Relaxed structures from a DFT study of tBuNH2 adsorbed on bare Co(0001)

They can include metastable forms and reference structures, such as a clean host or a free molecule. Learned potentials proposed many of the starting structures, and made any amorphous part.

A slab (C4Co64H11N, net moment 115.3 μB), relaxed in r2SCAN+rVV10 with the first 32 atoms held:
80
Lattice="9.8533 0 0 -4.9267 8.5332 0 0 0 27" pbc="T T F"
Co 0 1.422 5
Co 2.463 1.422 5
Co 4.927 1.422 5
Co 7.39 1.422 5
Co -1.232 3.555 5
Co 1.232 3.555 5
Co 3.695 3.555 5
Co 6.158 3.555 5
Co -2.463 5.689 5
Co 0 5.689 5
Co 2.463 5.689 5
Co 4.927 5.689 5
Co -3.695 7.822 5
Co -1.232 7.822 5
Co 1.232 7.822 5
Co 3.695 7.822 5
Co 1.232 0.711 7.001
Co 3.695 0.711 7.001
Co 6.158 0.711 7.001
Co 8.622 0.711 7.001
Co 0 2.844 7.001
Co 2.463 2.844 7.001
Co 4.927 2.844 7.001
Co 7.39 2.844 7.001
Co -1.232 4.978 7.001
Co 1.232 4.978 7.001
Co 3.695 4.978 7.001
Co 6.158 4.978 7.001
Co -2.463 7.111 7.001
Co 0 7.111 7.001
Co 2.463 7.111 7.001
Co 4.927 7.111 7.001
Co 7.349 1.451 9.049
Co 3.654 3.587 9.047
Co 6.121 3.578 9.049
Co 1.195 7.843 9.049
Co -0.038 1.448 9.053
Co 2.441 1.434 9.094
Co 4.861 1.433 9.092
Co -1.271 3.58 9.069
Co 1.191 3.579 9.052
Co -2.501 5.714 9.052
Co -0.043 5.713 9.053
Co 2.423 5.714 9.065
Co 4.886 5.713 9.061
Co -3.739 7.844 9.059
Co 3.653 7.847 9.062
Co -1.274 7.868 9.096
Co 1.187 0.735 10.979
Co 6.144 0.733 10.958
Co 8.586 0.733 10.983
Co -0.033 2.867 10.986
Co 2.427 2.882 10.968
Co 4.904 2.883 10.959
Co 7.353 2.864 10.995
Co -1.264 4.999 10.986
Co 1.199 4.999 10.988
Co 3.662 4.999 10.992
Co 6.124 4.996 10.983
Co -2.501 7.12 10.981
Co -0.022 7.121 10.969
Co 2.43 7.132 10.993
Co 4.888 7.128 10.986
Co 3.66 0.732 11.211
N 3.889 0.874 13.314
H 4.825 0.49 13.447
H 1.143 0.677 13.378
H 3.996 1.88 13.444
H -2.519 7.085 13.382
C 1.645 0.997 14.3
H 1.709 2.088 14.287
H -1.01 6.914 14.291
C -2 7.378 14.303
C 3.018 0.357 14.419
H 1.014 0.696 15.138
H -2.565 6.968 15.142
H 4.665 0.307 15.839
C 3.667 0.745 15.751
H 3.757 1.831 15.837
H 3.066 0.388 16.588

A slab (C4Co64H11N, net moment 115.3 μB), relaxed in r2SCAN+rVV10 with the first 32 atoms held:
80
Lattice="9.8533 0 0 -4.9267 8.5332 0 0 0 27" pbc="T T F"
Co 0 1.422 5
Co 2.463 1.422 5
Co 4.927 1.422 5
Co 7.39 1.422 5
Co -1.232 3.555 5
Co 1.232 3.555 5
Co 3.695 3.555 5
Co 6.158 3.555 5
Co -2.463 5.689 5
Co 0 5.689 5
Co 2.463 5.689 5
Co 4.927 5.689 5
Co -3.695 7.822 5
Co -1.232 7.822 5
Co 1.232 7.822 5
Co 3.695 7.822 5
Co 1.232 0.711 7.001
Co 3.695 0.711 7.001
Co 6.158 0.711 7.001
Co 8.622 0.711 7.001
Co 0 2.844 7.001
Co 2.463 2.844 7.001
Co 4.927 2.844 7.001
Co 7.39 2.844 7.001
Co -1.232 4.978 7.001
Co 1.232 4.978 7.001
Co 3.695 4.978 7.001
Co 6.158 4.978 7.001
Co -2.463 7.111 7.001
Co 0 7.111 7.001
Co 2.463 7.111 7.001
Co 4.927 7.111 7.001
Co -1.267 3.576 9.046
Co -0.041 1.447 9.062
Co 2.424 1.445 9.059
Co 4.891 1.444 9.051
Co 7.346 1.444 9.05
Co 1.19 3.579 9.062
Co 3.649 3.577 9.053
Co 6.116 3.606 9.094
Co -2.528 5.701 9.093
Co -0.042 5.716 9.05
Co 2.426 5.713 9.054
Co 4.904 5.702 9.098
Co -1.269 7.842 9.051
Co 1.192 7.845 9.071
Co 3.655 7.843 9.053
Co -3.736 7.851 9.053
Co 1.2 0.735 10.984
Co 3.663 0.73 10.988
Co 6.125 0.734 10.996
Co 8.587 0.732 10.984
Co 4.887 2.847 10.967
Co 7.368 2.849 10.959
Co -0.034 2.865 10.991
Co 2.427 2.86 10.985
Co -1.247 4.995 10.959
Co 1.197 4.998 10.984
Co 3.651 4.991 10.981
Co -2.485 7.143 10.967
Co -0.036 7.129 10.996
Co 2.429 7.131 10.985
Co 4.894 7.143 10.979
Co 6.122 4.998 11.222
N 6.344 4.864 13.325
H 3.601 5.067 13.372
H 4.862 7.195 13.384
H 6.452 3.859 13.461
H -2.576 5.251 13.458
H 4.151 3.664 14.301
C 4.094 4.756 14.301
C 5.386 6.902 14.302
H -3.475 7.36 14.284
C 5.469 5.389 14.425
H 3.457 5.07 15.13
H 4.83 7.318 15.144
C 6.11 5.004 15.761
H 6.199 3.918 15.851
H -2.745 5.441 15.854
H 5.505 5.364 16.594

A slab (C4Co64H11N, net moment 115.3 μB), relaxed in r2SCAN+rVV10 with the first 32 atoms held:
80
Lattice="9.8533 0 0 -4.9267 8.5332 0 0 0 27" pbc="T T F"
Co 0 1.422 5
Co 2.463 1.422 5
Co 4.927 1.422 5
Co 7.39 1.422 5
Co -1.232 3.555 5
Co 1.232 3.555 5
Co 3.695 3.555 5
Co 6.158 3.555 5
Co -2.463 5.689 5
Co 0 5.689 5
Co 2.463 5.689 5
Co 4.927 5.689 5
Co -3.695 7.822 5
Co -1.232 7.822 5
Co 1.232 7.822 5
Co 3.695 7.822 5
Co 1.232 0.711 7.001
Co 3.695 0.711 7.001
Co 6.158 0.711 7.001
Co 8.622 0.711 7.001
Co 0 2.844 7.001
Co 2.463 2.844 7.001
Co 4.927 2.844 7.001
Co 7.39 2.844 7.001
Co -1.232 4.978 7.001
Co 1.232 4.978 7.001
Co 3.695 4.978 7.001
Co 6.158 4.978 7.001
Co -2.463 7.111 7.001
Co 0 7.111 7.001
Co 2.463 7.111 7.001
Co 4.927 7.111 7.001
Co 2.425 1.443 9.049
Co -0.041 1.453 9.045
Co 4.885 1.446 9.071
Co 7.345 1.444 9.05
Co -1.274 3.579 9.062
Co 1.189 3.579 9.061
Co 3.656 3.58 9.052
Co 6.113 3.581 9.054
Co -2.503 5.709 9.055
Co -0.043 5.715 9.06
Co 2.417 5.708 9.053
Co 4.885 5.733 9.101
Co -3.759 7.832 9.093
Co -1.275 7.85 9.052
Co 1.191 7.849 9.052
Co 3.677 7.831 9.09
Co 1.204 0.75 10.961
Co 3.656 0.73 10.996
Co 6.125 0.731 10.996
Co 8.58 0.748 10.958
Co -0.035 2.864 10.991
Co 2.427 2.862 10.983
Co 4.89 2.864 10.986
Co 7.355 2.862 10.984
Co -1.263 4.997 10.985
Co 1.191 4.997 10.984
Co 3.647 4.99 10.98
Co 6.133 4.991 10.982
Co -2.483 7.136 10.966
Co -0.036 7.133 10.988
Co 2.413 7.135 10.965
Co 4.89 7.128 11.221
N 4.896 7.376 13.325
H 6.054 4.876 13.37
H 3.582 4.95 13.369
H -4.129 7.956 13.462
H 4.107 8.008 13.461
C 3.583 5.542 14.293
C 6.087 5.463 14.296
H -2.842 6.047 14.292
H 2.698 6.183 14.282
C 4.862 6.353 14.421
H 3.495 4.843 15.127
H 6.126 4.757 15.128
C 4.883 7.095 15.76
H -4.066 7.701 15.855
H 4.015 7.754 15.852
H 4.86 6.388 16.59

A slab (C4Co64H11N, net moment 115.3 μB), relaxed in r2SCAN+rVV10 with the first 32 atoms held:
80
Lattice="9.8533 0 0 -4.9267 8.5332 0 0 0 27" pbc="T T F"
Co 0 1.422 5
Co 2.463 1.422 5
Co 4.927 1.422 5
Co 7.39 1.422 5
Co -1.232 3.555 5
Co 1.232 3.555 5
Co 3.695 3.555 5
Co 6.158 3.555 5
Co -2.463 5.689 5
Co 0 5.689 5
Co 2.463 5.689 5
Co 4.927 5.689 5
Co -3.695 7.822 5
Co -1.232 7.822 5
Co 1.232 7.822 5
Co 3.695 7.822 5
Co 1.232 0.711 7.001
Co 3.695 0.711 7.001
Co 6.158 0.711 7.001
Co 8.622 0.711 7.001
Co 0 2.844 7.001
Co 2.463 2.844 7.001
Co 4.927 2.844 7.001
Co 7.39 2.844 7.001
Co -1.232 4.978 7.001
Co 1.232 4.978 7.001
Co 3.695 4.978 7.001
Co 6.158 4.978 7.001
Co -2.463 7.111 7.001
Co 0 7.111 7.001
Co 2.463 7.111 7.001
Co 4.927 7.111 7.001
Co 6.121 3.578 9.049
Co 4.879 5.709 9.045
Co -0.044 1.443 9.052
Co 4.885 1.443 9.052
Co 7.348 1.446 9.071
Co 2.423 1.452 9.053
Co -1.278 3.579 9.052
Co 1.188 3.58 9.06
Co 3.653 3.581 9.061
Co -2.505 5.739 9.093
Co -0.037 5.713 9.055
Co 2.421 5.713 9.062
Co -3.712 7.833 9.09
Co -1.291 7.836 9.101
Co 1.187 7.848 9.054
Co 3.653 7.85 9.05
Co 1.185 0.742 10.965
Co 3.66 0.746 10.98
Co 6.123 0.733 10.986
Co 8.588 0.73 10.995
Co -0.037 2.864 10.987
Co 2.426 2.87 10.984
Co 4.893 2.866 10.984
Co 7.354 2.868 10.996
Co -1.263 4.982 10.966
Co 1.199 4.995 10.985
Co 3.66 4.998 10.991
Co 6.111 4.982 10.961
Co -0.025 7.126 10.982
Co 2.43 7.132 10.984
Co 4.873 7.128 10.958
Co -2.496 7.133 11.221
N -2.709 6.999 13.324
H 3.648 0.823 13.372
H 0.034 7.261 13.37
H -2.793 5.992 13.46
H -3.652 7.362 13.46
C 3.14 0.522 14.296
H 2.139 0.964 14.288
H -0.495 5.84 14.288
C -0.456 6.933 14.295
C -1.843 7.542 14.421
H 3.7 0.949 15.131
H 0.173 7.252 15.128
C -2.473 7.146 15.759
H -2.539 6.06 15.852
H -3.479 7.563 15.853
H -1.874 7.521 16.59

A slab (C4Co64H11N, net moment 103.6 μB), relaxed in rev-vdW-DF2 with the first 32 atoms held:
80
Lattice="9.8918 0 0 -4.9459 8.5665 0 0 0 27.1053" pbc="T T F"
Co 0 1.428 5.019
Co 2.473 1.428 5.019
Co 4.946 1.428 5.019
Co 7.419 1.428 5.019
Co -1.237 3.569 5.019
Co 1.237 3.569 5.019
Co 3.709 3.569 5.019
Co 6.182 3.569 5.019
Co -2.473 5.711 5.019
Co 0 5.711 5.019
Co 2.473 5.711 5.019
Co 4.946 5.711 5.019
Co -3.709 7.853 5.019
Co -1.237 7.853 5.019
Co 1.237 7.853 5.019
Co 3.709 7.853 5.019
Co 1.237 0.714 7.028
Co 3.709 0.714 7.028
Co 6.182 0.714 7.028
Co 8.656 0.714 7.028
Co 0 2.855 7.028
Co 2.473 2.855 7.028
Co 4.946 2.855 7.028
Co 7.419 2.855 7.028
Co -1.237 4.997 7.028
Co 1.237 4.997 7.028
Co 3.709 4.997 7.028
Co 6.182 4.997 7.028
Co -2.473 7.139 7.028
Co 0 7.139 7.028
Co 2.473 7.139 7.028
Co 4.946 7.139 7.028
Co 0.012 1.425 9.065
Co 2.5 1.411 9.093
Co 4.933 1.409 9.089
Co 7.429 1.426 9.061
Co -1.227 3.564 9.069
Co 1.244 3.562 9.064
Co 3.717 3.567 9.058
Co 6.195 3.563 9.062
Co -2.462 5.707 9.063
Co 0.008 5.704 9.062
Co 2.483 5.707 9.069
Co 4.955 5.706 9.067
Co -3.7 7.848 9.067
Co 1.248 7.844 9.058
Co 3.719 7.847 9.068
Co -1.227 7.868 9.091
Co 1.226 0.713 11.003
Co 6.213 0.712 10.986
Co 8.659 0.711 11.012
Co 0.005 2.856 11.012
Co 2.475 2.873 10.994
Co 4.965 2.87 10.985
Co 7.425 2.853 11.016
Co -1.228 4.991 11.009
Co 1.243 4.995 11.016
Co 3.717 4.995 11.017
Co 6.188 4.991 11.012
Co -2.473 7.122 11.002
Co 0.023 7.121 10.993
Co 2.482 7.135 11.019
Co 4.946 7.132 11.01
Co 3.705 0.706 11.188
N 3.939 0.834 13.285
H 4.875 0.421 13.405
H 1.179 0.725 13.384
H 4.076 1.847 13.411
H -2.546 7.106 13.378
C 1.704 1.021 14.311
H 1.796 2.119 14.31
H -1.033 6.895 14.299
C -2.015 7.393 14.305
C 3.065 0.341 14.41
H 1.069 0.725 15.159
H -2.599 7.003 15.152
C 3.751 0.721 15.732
H 4.745 0.253 15.807
H 3.873 1.812 15.811
H 3.15 0.382 16.588

A slab (C4Co64H11N, net moment 105.7 μB), relaxed in vdW-DF2 with the first 32 atoms held:
80
Lattice="10.2031 0 0 -5.1016 8.8362 0 0 0 27.9585" pbc="T T F"
Co 0 1.472 5.178
Co 2.55 1.472 5.178
Co 5.102 1.472 5.178
Co 7.652 1.472 5.178
Co -1.276 3.681 5.178
Co 1.276 3.681 5.178
Co 3.826 3.681 5.178
Co 6.377 3.681 5.178
Co -2.55 5.891 5.178
Co 0 5.891 5.178
Co 2.55 5.891 5.178
Co 5.102 5.891 5.178
Co -3.826 8.1 5.178
Co -1.276 8.1 5.178
Co 1.276 8.1 5.178
Co 3.826 8.1 5.178
Co 1.276 0.736 7.249
Co 3.826 0.736 7.249
Co 6.377 0.736 7.249
Co 8.928 0.736 7.249
Co 0 2.945 7.249
Co 2.55 2.945 7.249
Co 5.102 2.945 7.249
Co 7.652 2.945 7.249
Co -1.276 5.155 7.249
Co 1.276 5.155 7.249
Co 3.826 5.155 7.249
Co 6.377 5.155 7.249
Co -2.55 7.363 7.249
Co 0 7.363 7.249
Co 2.55 7.363 7.249
Co 5.102 7.363 7.249
Co 7.665 1.47 9.348
Co 3.836 3.678 9.346
Co 6.392 3.673 9.348
Co -2.536 5.883 9.349
Co 0.01 5.882 9.35
Co 1.29 8.089 9.347
Co 5.087 1.45 9.388
Co 0.013 1.469 9.351
Co 2.584 1.453 9.39
Co -1.264 3.675 9.361
Co 1.285 3.673 9.351
Co 2.563 5.884 9.359
Co 5.113 5.883 9.357
Co -3.816 8.092 9.352
Co -1.263 8.118 9.387
Co 3.837 8.093 9.357
Co 1.263 0.732 11.343
Co 6.413 0.732 11.331
Co 2.553 2.963 11.339
Co 5.125 2.962 11.329
Co -2.551 7.343 11.341
Co 0.026 7.342 11.338
Co 8.935 0.732 11.357
Co 0.009 2.942 11.358
Co 7.661 2.94 11.361
Co -1.265 5.149 11.356
Co 1.284 5.15 11.361
Co 6.387 5.148 11.357
Co 3.836 5.151 11.362
Co 2.562 7.358 11.364
Co 5.106 7.355 11.356
Co 3.819 0.725 11.577
N 4.082 0.877 13.809
H 5.019 0.478 13.91
H 4.211 1.886 13.909
H 1.318 0.751 13.999
H -2.51 7.383 14.006
C 1.851 1.058 14.902
H 1.933 2.149 14.892
H -0.993 7.222 14.904
C -1.98 7.696 14.909
C 3.237 0.393 14.985
H 1.246 0.769 15.765
H -2.534 7.32 15.773
C 3.949 0.809 16.297
H 4.944 0.361 16.359
H 4.056 1.896 16.354
H 3.374 0.479 17.166

The free adsorbate (C4H11N), relaxed in rev-vdW-DF2:
16
C4H11N
C -1.436 -0.239 0.437
C -0.031 0.113 -0.059
C 0.792 0.717 1.081
C 0.665 -1.151 -0.593
N -0.179 1.156 -1.096
H -1.941 0.656 0.824
H -2.048 -0.65 -0.382
H -1.392 -0.995 1.234
H 0.913 -0.005 1.902
H 1.797 0.999 0.73
H 0.3 1.618 1.472
H 0.09 -1.588 -1.423
H 0.768 -1.918 0.19
H 1.672 -0.909 -0.966
H 0.742 1.411 -1.465
H -0.712 0.785 -1.888

The free adsorbate (C4H11N), relaxed in vdW-DF2:
16
C4H11N
C -1.449 -0.242 0.44
C -0.031 0.111 -0.057
C 0.8 0.723 1.091
C 0.671 -1.163 -0.596
N -0.178 1.164 -1.11
H -1.948 0.647 0.83
H -2.057 -0.644 -0.376
H -1.407 -0.996 1.23
H 0.924 0.005 1.905
H 1.796 1.008 0.739
H 0.309 1.616 1.482
H 0.099 -1.597 -1.421
H 0.773 -1.924 0.183
H 1.672 -0.922 -0.966
H 0.737 1.419 -1.477
H -0.709 0.796 -1.898
